Relaxed structures: Pnnm CuSe2(010) on Fm-3m Cu(110)

1 cell of CuSe2(010) on 2 of Cu(110), with [001] along [001]; the film is strained by +0.8% and −4.5% in the plane and +3.0% along its normal. The learned potential PET-MAD placed the film on the substrate, for up to three pairs of terminations. DFT then relaxed up to 6 Å on each side of the interface, with the rest of the substrate held and the rest of the film rigid, and the same atoms of each slab alone.

The interface (24 Cu and 8 Se atoms), relaxed in r2SCAN+rVV10:
32
Lattice="0 3.5694 0 -5.0479 0 0 0 0 38.4" pbc="T T F"
Cu -3.782 1.783 7.239
Cu -1.258 1.783 7.239
Cu -5.044 3.568 8.374
Cu -2.52 3.568 8.374
Cu -3.781 1.785 9.671
Cu -1.257 1.785 9.671
Cu -5.046 0 10.906
Cu -2.523 0 10.906
Cu -3.786 1.785 12.145
Cu -1.262 1.785 12.145
Cu -2.525 0 13.409
Cu -0.003 0 13.411
Cu -3.791 1.785 14.66
Cu -1.266 1.785 14.652
Cu -2.52 0 15.927
Cu -0.018 0 15.932
Cu -3.797 1.785 17.14
Cu -1.259 1.785 17.176
Cu -2.444 0.001 18.467
Cu -0.047 0.001 18.522
Se -3.733 1.785 19.528
Se -1.389 0.002 20.74
Cu -0.118 1.786 21.514
Se -3.744 1.792 23.367
Cu -2.292 0.008 24.291
Se -0.666 1.792 24.734
Se -3.218 0.007 26.586
Cu -4.796 1.795 27.319
Se -1.343 0.009 27.982
Se -3.917 1.794 29.917
Cu -2.22 0.01 30.305
Se -0.806 1.795 31.253

The strained slab of Pnnm CuSe2(010) alone (4 Cu and 8 Se atoms), relaxed in r2SCAN+rVV10:
12
Lattice="0 3.5694 0 -5.0479 0 0 0 0 25.6" pbc="T T F"
Se -3.331 0.01 7.23
Cu -4.738 1.794 8.171
Se -1.356 0.01 8.541
Se -3.845 1.794 10.497
Cu -2.261 0.009 11.192
Se -0.693 1.794 11.884
Se -3.214 0.007 13.679
Cu -4.792 1.795 14.411
Se -1.339 0.009 15.075
Se -3.913 1.794 17.009
Cu -2.216 0.011 17.397
Se -0.801 1.796 18.345
